Relaxed structures: P63/mmc Co(0001) on P-4m2 AlInAs2(100) [zincblende (110)]

10 cells of Co(0001) on 2 of AlInAs2(100), with [1-100] along [010]; the film is strained by −3.1% and −4.3% in the plane and +4.1% along its normal. The learned potential PET-MAD placed the film on the substrate, for up to three pairs of terminations. DFT then relaxed up to 6 Å on each side of the interface, with the rest of the substrate held and the rest of the film rigid, and the same atoms of each slab alone.

The strained slab of P63/mmc Co(0001) alone (Co60), relaxed in r2SCAN+rVV10:
60
Lattice="4.1398 0 0 0 11.7964 0 0 0 24" pbc="T T F"
Co 3.082 0.588 6.945
Co 1.012 1.768 6.945
Co 3.082 2.948 6.945
Co 1.012 4.127 6.945
Co 3.082 5.307 6.945
Co 1.012 6.487 6.945
Co 3.082 7.666 6.945
Co 1.012 8.846 6.945
Co 3.082 10.025 6.945
Co 1.012 11.205 6.945
Co 1.717 0.588 8.923
Co 3.787 1.768 8.923
Co 1.717 2.948 8.923
Co 3.787 4.127 8.923
Co 1.717 5.307 8.923
Co 3.787 6.487 8.923
Co 1.717 7.666 8.923
Co 3.787 8.846 8.923
Co 1.717 10.025 8.923
Co 3.787 11.205 8.923
Co 3.074 0.588 11.02
Co 1.004 1.768 11.02
Co 3.074 2.948 11.02
Co 1.004 4.127 11.02
Co 3.074 5.307 11.02
Co 1.004 6.487 11.02
Co 3.074 7.666 11.02
Co 1.004 8.846 11.02
Co 3.074 10.025 11.02
Co 1.004 11.205 11.02
Co 1.707 0.588 13.041
Co 3.777 1.768 13.041
Co 1.707 2.947 13.041
Co 3.777 4.127 13.041
Co 1.707 5.307 13.041
Co 3.777 6.487 13.041
Co 1.707 7.666 13.041
Co 3.777 8.846 13.041
Co 1.707 10.025 13.041
Co 3.777 11.205 13.041
Co 3.087 0.588 15.125
Co 1.017 1.768 15.125
Co 3.087 2.947 15.125
Co 1.017 4.127 15.125
Co 3.087 5.307 15.125
Co 1.017 6.487 15.125
Co 3.087 7.666 15.125
Co 1.017 8.846 15.125
Co 3.087 10.025 15.125
Co 1.017 11.205 15.125
Co 1.707 0.588 17.208
Co 3.777 1.768 17.208
Co 1.707 2.947 17.208
Co 3.777 4.127 17.208
Co 1.707 5.307 17.208
Co 3.777 6.487 17.208
Co 1.707 7.666 17.208
Co 3.777 8.846 17.208
Co 1.707 10.025 17.208
Co 3.777 11.205 17.208

The interface (Al12As24Co60In12), relaxed in r2SCAN+rVV10:
108
Lattice="4.1398 0 0 0 11.7964 0 0 0 50.4" pbc="T T F"
As 4.136 1.471 7.398
As 4.136 7.369 7.398
Al 2.066 2.555 8.141
Al 2.066 8.454 8.141
In 0.002 0.035 9.629
In 0.002 5.933 9.629
As 2.07 4.321 9.808
As 2.07 10.22 9.808
As 0 1.577 11.795
As 0 7.475 11.795
Al 2.07 2.933 11.85
Al 2.07 8.831 11.85
In 0 0 13.893
As 2.07 4.297 13.893
In 0 5.898 13.893
As 2.07 10.195 13.893
As 0 1.601 15.963
Al 2.07 2.949 15.963
As 0 7.499 15.963
Al 2.07 8.847 15.963
In 0 0 18.033
As 2.07 4.297 18.033
In 0 5.898 18.033
As 2.07 10.195 18.033
As 0 1.601 20.103
Al 2.07 2.949 20.103
As 0 7.499 20.103
Al 2.07 8.847 20.103
In 0 0 22.173
As 2.07 4.297 22.173
In 0 5.898 22.173
As 2.07 10.195 22.173
As 0 1.601 24.243
Al 2.07 2.949 24.243
As 0 7.499 24.243
Al 2.07 8.847 24.243
As 2.065 4.27 26.323
In 4.131 5.858 26.28
As 2.07 10.17 26.324
In 0.004 11.759 26.283
As 0.05 1.569 28.337
As 4.081 7.469 28.33
Al 2.127 2.901 28.386
Al 2.003 8.799 28.387
In 0.042 5.977 30.442
In 4.077 0.088 30.458
As 2.148 4.127 30.523
As 1.971 10.025 30.525
Co 3.046 2.716 32.452
Co 1.069 8.609 32.486
Co 0.97 1.552 32.697
Co 1.007 3.913 32.681
Co 3.083 5.088 32.702
Co 3.129 7.45 32.677
Co 3.129 9.807 32.655
Co 1.03 10.997 32.708
Co 3.056 0.41 32.813
Co 1.041 6.307 32.795
Co 1.743 2.724 34.614
Co 3.798 3.885 34.647
Co 3.836 8.623 34.623
Co 1.75 9.794 34.632
Co 1.712 0.365 34.728
Co 3.795 1.559 34.69
Co 1.729 5.072 34.7
Co 3.796 6.253 34.708
Co 1.75 7.462 34.676
Co 3.806 10.969 34.699
Co 1.016 3.895 36.739
Co 3.088 9.789 36.744
Co 3.103 0.358 36.763
Co 1.022 1.544 36.757
Co 3.081 2.72 36.773
Co 3.099 5.075 36.77
Co 1.031 6.261 36.758
Co 3.098 7.44 36.753
Co 1.019 8.618 36.763
Co 1.031 10.969 36.769
Co 1.723 0.359 38.774
Co 3.792 1.539 38.774
Co 1.723 2.718 38.774
Co 3.792 3.898 38.774
Co 1.723 5.077 38.774
Co 3.792 6.257 38.774
Co 1.723 7.437 38.774
Co 3.792 8.616 38.774
Co 1.723 9.796 38.774
Co 3.792 10.976 38.774
Co 3.103 0.359 40.857
Co 1.033 1.539 40.857
Co 3.103 2.718 40.857
Co 1.033 3.898 40.857
Co 3.103 5.077 40.857
Co 1.033 6.257 40.857
Co 3.103 7.437 40.857
Co 1.033 8.616 40.857
Co 3.103 9.796 40.857
Co 1.033 10.976 40.857
Co 1.723 0.359 42.941
Co 3.792 1.539 42.941
Co 1.723 2.718 42.941
Co 3.792 3.898 42.941
Co 1.723 5.077 42.941
Co 3.792 6.257 42.941
Co 1.723 7.437 42.941
Co 3.792 8.616 42.941
Co 1.723 9.796 42.941
Co 3.792 10.976 42.941
